Relaxed structures: Y3Ir2In4

One point defect at a time was put into Y3Ir2In4: Y vacancy; Ir-on-Y antisite; H interstitial. The perfect cell has 27 atoms. Its lattice was held, and the atoms relaxed.

Y3Ir2In4 (started in P-6), relaxed in PBEsol:
{"group": "P3", "cell": {"a": 7.733, "c": 3.809}, "sites": [["In", "1c", "2/3", "1/3", 0.5001], ["In", "3d", 0.0006, 0.7441, 0.5], ["Ir", "1a", 0, 0, 0.0001], ["Ir", "1b", "1/3", "2/3", 0.4999], ["Y", "3d", 0.0325, 0.4128, 0.9999]]}

Y3Ir2In4 (P-6), relaxed in r2SCAN+SOC:
{"group": "P-6", "cell": {"a": 7.782, "c": 3.865}, "sites": [["In", "1e", "2/3", "1/3", 0], ["In", "3j", 0.0016, 0.2553, 0], ["Ir", "1b", 0, 0, 0.5], ["Ir", "1c", "1/3", "2/3", 0], ["Y", "3k", 0.0325, 0.6193, 0.5]]}

A neutral Y vacancy in Y3Ir2In4 (P-6), 27-atom cell, relaxed in r2SCAN:
26
Lattice="-3.8979 -6.7513 3.8554 7.7958 0 3.8554 -3.8979 6.7513 3.8554" pbc="T T T"
In 2.031 0.039 1.905
In -1.133 -1.574 2.122
In -0.951 1.698 2.074
Y -2.563 -4.014 3.822
Y 1.753 -2.565 3.83
Y 4.691 -0.176 3.881
Ir 0.243 0.03 3.933
Ir 7.732 0.021 3.914
Y 1.448 2.843 3.874
Y -2.146 4.269 3.869
In -3.909 2.184 5.524
In -1.156 -1.636 5.581
In -0.002 -4.467 5.731
In -1.005 1.728 5.701
Ir 3.844 -2.352 5.766
Ir -3.931 -2.323 5.812
Ir 0.025 4.568 5.767
In 2.132 -0.065 5.945
In 3.949 2.165 6.101
Y -3.118 -0.2 7.644
Ir -0.065 -0.047 7.596
Y 1.726 -2.686 7.739
Y 1.28 2.839 7.699
In 1.972 -0.037 9.513
In -0.973 -1.677 9.645
In -0.992 1.652 9.585

A neutral Y vacancy in Y3Ir2In4 (P-6), 27-atom cell, relaxed in PBEsol:
26
Lattice="-3.8666 -6.6971 3.8086 7.7331 0 3.8086 -3.8666 6.6971 3.8086" pbc="T T T"
In 2.024 0.041 1.88
In -1.125 -1.57 2.111
In -0.951 1.686 2.058
Y -2.556 -3.996 3.776
Y 1.743 -2.53 3.789
Y 4.658 -0.177 3.833
Y 1.437 2.816 3.825
Y -2.139 4.239 3.823
Ir 0.256 0.042 3.909
Ir 7.67 0.015 3.864
In -1.159 -1.64 5.5
In -3.885 2.185 5.486
In -0.003 -4.431 5.646
In -1.009 1.738 5.637
Ir -3.908 -2.302 5.731
Ir 3.82 -2.332 5.707
Ir 0.025 4.528 5.694
In 2.897 5.02 5.712
In 2.147 -0.061 5.893
In 3.923 2.155 6.017
Y -3.092 -0.206 7.545
Ir -0.065 -0.056 7.486
Y 1.705 -2.67 7.64
Y 1.277 2.814 7.602
In 1.963 -0.036 9.393
In -0.991 1.641 9.455

A neutral Ir-on-Y antisite in Y3Ir2In4 (P-6), 27-atom cell, relaxed in r2SCAN:
27
Lattice="-3.8979 -6.7513 3.8554 7.7958 0 3.8554 -3.8979 6.7513 3.8554" pbc="T T T"
In -1.166 -1.524 1.926
In 1.917 0.004 1.878
In -0.929 1.746 1.852
Y -2.499 -3.953 3.737
Y 1.723 -2.52 3.822
Y 4.606 -0.166 3.806
Y -2.077 4.233 3.773
Ir -0.045 0.031 3.851
Y 1.383 2.744 3.852
Ir -2.726 -0.07 4.436
In -3.874 2.209 5.527
Ir -3.825 -2.19 5.592
In -0.037 -4.515 5.668
Ir -0.015 4.513 5.748
In 2.84 -4.987 5.752
Ir 3.851 -2.21 5.798
In -0.957 -1.739 5.782
In -0.974 1.672 5.837
In 2.858 4.943 5.834
In 1.93 -0.053 5.876
In 3.994 1.924 6.246
Y -3.089 -0.249 7.619
Y 1.688 -2.649 7.734
Y 1.246 2.851 7.73
Ir -0.076 -0.065 7.814
In 2.06 -0.001 9.493
Ir -0.011 0.021 11.449

A neutral Ir-on-Y antisite in Y3Ir2In4 (P-6), 27-atom cell, relaxed in PBEsol:
27
Lattice="-3.8666 -6.6971 3.8086 7.7331 0 3.8086 -3.8666 6.6971 3.8086" pbc="T T T"
In -0.926 1.731 1.821
In -1.115 -1.555 1.897
In 1.92 0.001 1.856
Y -2.465 -3.938 3.699
Y -2.058 4.198 3.722
Y 1.72 -2.492 3.796
Y 4.583 -0.176 3.788
Ir -0.031 0.03 3.801
Y 1.372 2.716 3.811
Ir -2.718 -0.084 4.236
Ir -3.799 -2.184 5.499
In -3.83 2.188 5.469
In -0.037 -4.479 5.608
In 2.806 -4.92 5.7
In -0.976 -1.718 5.705
Ir -0.021 4.473 5.685
Ir 3.841 -2.154 5.81
In 1.914 -0.039 5.831
In -0.986 1.665 5.766
In 2.823 4.88 5.767
In 3.947 1.939 6.143
Y -3.073 -0.251 7.528
Y 1.636 -2.625 7.649
Ir -0.094 -0.05 7.738
Y 1.231 2.833 7.656
In 2.07 -0.002 9.359
Ir 0.003 0.015 11.291

A neutral H interstitial in Y3Ir2In4 (P-6), 27-atom cell, relaxed in r2SCAN:
{"group": "R3", "cell": {"a": 13.503, "c": 11.566}, "sites": [["H", "3a", 0, 0, 0.6628], ["In", "9b", 0.001, 0.3342, 0.8286], ["In", "9b", 0.0835, 0.8362, 0.1609], ["In", "9b", 0.0837, 0.8369, 0.4972], ["In", "9b", 0.0843, 0.836, 0.8277], ["Ir", "3a", 0, 0, 0.1607], ["Ir", "3a", 0, 0, 0.4996], ["Ir", "3a", 0, 0, 0.8254], ["Ir", "9b", 0.0017, 0.6667, 0.9952], ["Y", "9b", 0.1824, 0.0672, 0.3286], ["Y", "9b", 0.1833, 0.0676, 0.9944], ["Y", "9b", 0.1925, 0.0723, 0.6625]]}

A neutral H interstitial in Y3Ir2In4 (P-6), 27-atom cell, relaxed in PBEsol:
{"group": "R3", "cell": {"a": 13.394, "c": 11.426}, "sites": [["H", "3a", 0, 0, 0.3344], ["In", "9b", 0.0008, 0.334, 0.5003], ["In", "9b", 0.0845, 0.8375, 0.8326], ["In", "9b", 0.0845, 0.8381, 0.1687], ["In", "9b", 0.085, 0.8374, 0.4995], ["Ir", "3a", 0, 0, 0.1701], ["Ir", "3a", 0, 0, 0.4982], ["Ir", "3a", 0, 0, 0.8324], ["Ir", "9b", 0.0015, 0.6667, 0.6669], ["Y", "9b", 0.1833, 0.0679, 0], ["Y", "9b", 0.1843, 0.0684, 0.6665], ["Y", "9b", 0.1925, 0.0725, 0.3342]]}

A neutral H interstitial in Y3Ir2In4 (P-6), 27-atom cell, relaxed in r2SCAN+SOC:
{"group": "R3", "cell": {"a": 13.478, "c": 11.595}, "sites": [["H", "3a", 0, 0, 0.6627], ["In", "9b", 0.001, 0.3342, 0.8286], ["In", "9b", 0.0833, 0.8364, 0.161], ["In", "9b", 0.0835, 0.8369, 0.4972], ["In", "9b", 0.0841, 0.8361, 0.8276], ["Ir", "3a", 0, 0, 0.1608], ["Ir", "3a", 0, 0, 0.4999], ["Ir", "3a", 0, 0, 0.825], ["Ir", "9b", 0.0017, 0.6669, 0.9953], ["Y", "9b", 0.1827, 0.0674, 0.3287], ["Y", "9b", 0.1836, 0.0678, 0.9944], ["Y", "9b", 0.1928, 0.0725, 0.6625]]}
